Relaxed surfaces of TiNiCo2 (P4/mmm)

Miller indices refer to the conventional cell with roughly a = 3.5 Å, c = 3.7 Å. A slab's termination, or an adsorbate's site, needn't be the most stable one. Unless it was free, the lattice is the bulk crystal's, which may come from another functional.

A (111) slab (8 Co, 4 Ni and 4 Ti atoms, net moment 8.2 μB), relaxed in RPBE:
16
Lattice="5.1447 0 0 2.5804 4.4508 0 0 0 20.9976" pbc="T T F"
Ti 2.558 1.474 7.383
Co 5.131 1.472 7.421
Co 3.847 3.7 7.421
Ni 6.425 3.702 7.368
Co 3.866 0.764 9.421
Co 2.6 2.961 9.421
Ti 5.185 2.987 9.427
Ni 1.315 0.758 9.47
Ni 3.862 2.225 11.528
Co 2.577 0.021 11.577
Co 1.311 2.219 11.577
Ti 7.717 4.446 11.571
Ti 2.619 1.509 13.614
Co 5.191 1.51 13.576
Co 3.91 3.733 13.576
Ni 6.477 3.732 13.63

A (111) slab with H added as an adsorbate (8 Co, 1 H, 4 Ni and 4 Ti atoms, net moment 7.6 μB), relaxed in RPBE with the first 8 atoms held:
17
Lattice="-2.5643 4.4508 0 -5.1447 0 0 0 0 20.9976" pbc="T T F"
Ti -2.586 1.474 6.133
Ni -3.865 3.702 6.118
Co -5.158 1.472 6.171
Co -6.442 3.7 6.171
Ni -3.829 0.758 8.22
Co -1.279 0.764 8.171
Ti -5.104 2.987 8.177
Co -2.545 2.961 8.171
Co -2.574 0.017 10.319
Ni -6.424 2.227 10.289
Co -3.84 2.215 10.319
Ti -2.573 4.445 10.327
Co -5.126 1.499 12.341
Ti -2.559 1.49 12.343
Co -6.402 3.715 12.341
Ni -3.837 3.718 12.35
H -4.14 0.579 13.381

A (111) slab with H added as an adsorbate (8 Co, 1 H, 4 Ni and 4 Ti atoms, net moment 7.5 μB), relaxed in RPBE with the first 8 atoms held:
17
Lattice="-2.5643 4.4508 0 -5.1447 0 0 0 0 20.9976" pbc="T T F"
Ti -2.586 1.474 6.133
Ni -3.865 3.702 6.118
Co -5.158 1.472 6.171
Co -6.442 3.7 6.171
Ni -3.829 0.758 8.22
Co -1.279 0.764 8.171
Ti -5.104 2.987 8.177
Co -2.545 2.961 8.171
Co -2.569 0.019 10.325
Ni -6.426 2.226 10.279
Co -3.837 2.219 10.325
Ti -2.571 4.447 10.315
Co -5.108 1.508 12.338
Ti -2.548 1.496 12.337
Co -6.386 3.726 12.338
Ni -3.822 3.726 12.394
H -5.093 0.03 13.269

A (111) slab with H added as an adsorbate (8 Co, 1 H, 4 Ni and 4 Ti atoms, net moment 7.6 μB), relaxed in RPBE with the first 8 atoms held:
17
Lattice="-2.5643 4.4508 0 -5.1447 0 0 0 0 20.9976" pbc="T T F"
Ti -2.586 1.474 6.133
Ni -3.865 3.702 6.118
Co -5.158 1.472 6.171
Co -6.442 3.7 6.171
Ni -3.829 0.758 8.22
Co -1.279 0.764 8.171
Ti -5.104 2.987 8.177
Co -2.545 2.961 8.171
Co -2.564 0.018 10.33
Ni -6.429 2.231 10.275
Co -3.835 2.219 10.322
Ti -2.571 4.448 10.319
Co -5.103 1.525 12.307
Ti -2.542 1.511 12.346
Co -6.386 3.742 12.341
Ni -3.83 3.747 12.399
H -2.526 3.349 13.377

A (111) slab with N added as an adsorbate (8 Co, 1 N, 4 Ni and 4 Ti atoms, net moment 5.5 μB), relaxed in RPBE with the first 8 atoms held:
17
Lattice="-2.5643 4.4508 0 -5.1447 0 0 0 0 20.9976" pbc="T T F"
Ti -2.586 1.474 6.133
Ni -3.865 3.702 6.118
Co -5.158 1.472 6.171
Co -6.442 3.7 6.171
Ni -3.829 0.758 8.22
Co -1.279 0.764 8.171
Ti -5.104 2.987 8.177
Co -2.545 2.961 8.171
Co -2.577 0.012 10.33
Co -3.846 2.216 10.33
Ni -1.287 2.223 10.287
Ti -2.587 4.437 10.266
Ti -2.613 1.459 12.316
Co -5.164 1.525 12.365
Co -6.399 3.67 12.365
Ni -3.852 3.709 12.448
N -4.998 0.084 13.331

A (111) slab with N added as an adsorbate (8 Co, 1 N, 4 Ni and 4 Ti atoms, net moment 7.2 μB), relaxed in RPBE with the first 8 atoms held:
17
Lattice="-2.5643 4.4508 0 -5.1447 0 0 0 0 20.9976" pbc="T T F"
Ti -2.586 1.474 6.133
Ni -3.865 3.702 6.118
Co -5.158 1.472 6.171
Co -6.442 3.7 6.171
Ni -3.829 0.758 8.22
Co -1.279 0.764 8.171
Ti -5.104 2.987 8.177
Co -2.545 2.961 8.171
Co -2.563 0.039 10.315
Ni -6.412 2.234 10.302
Co -3.816 2.214 10.315
Ti -2.57 4.447 10.276
Ni -3.793 3.743 12.299
Co -5.063 1.573 12.37
Co -6.308 3.732 12.37
Ti -2.447 1.554 12.486
N -3.983 0.669 13.413
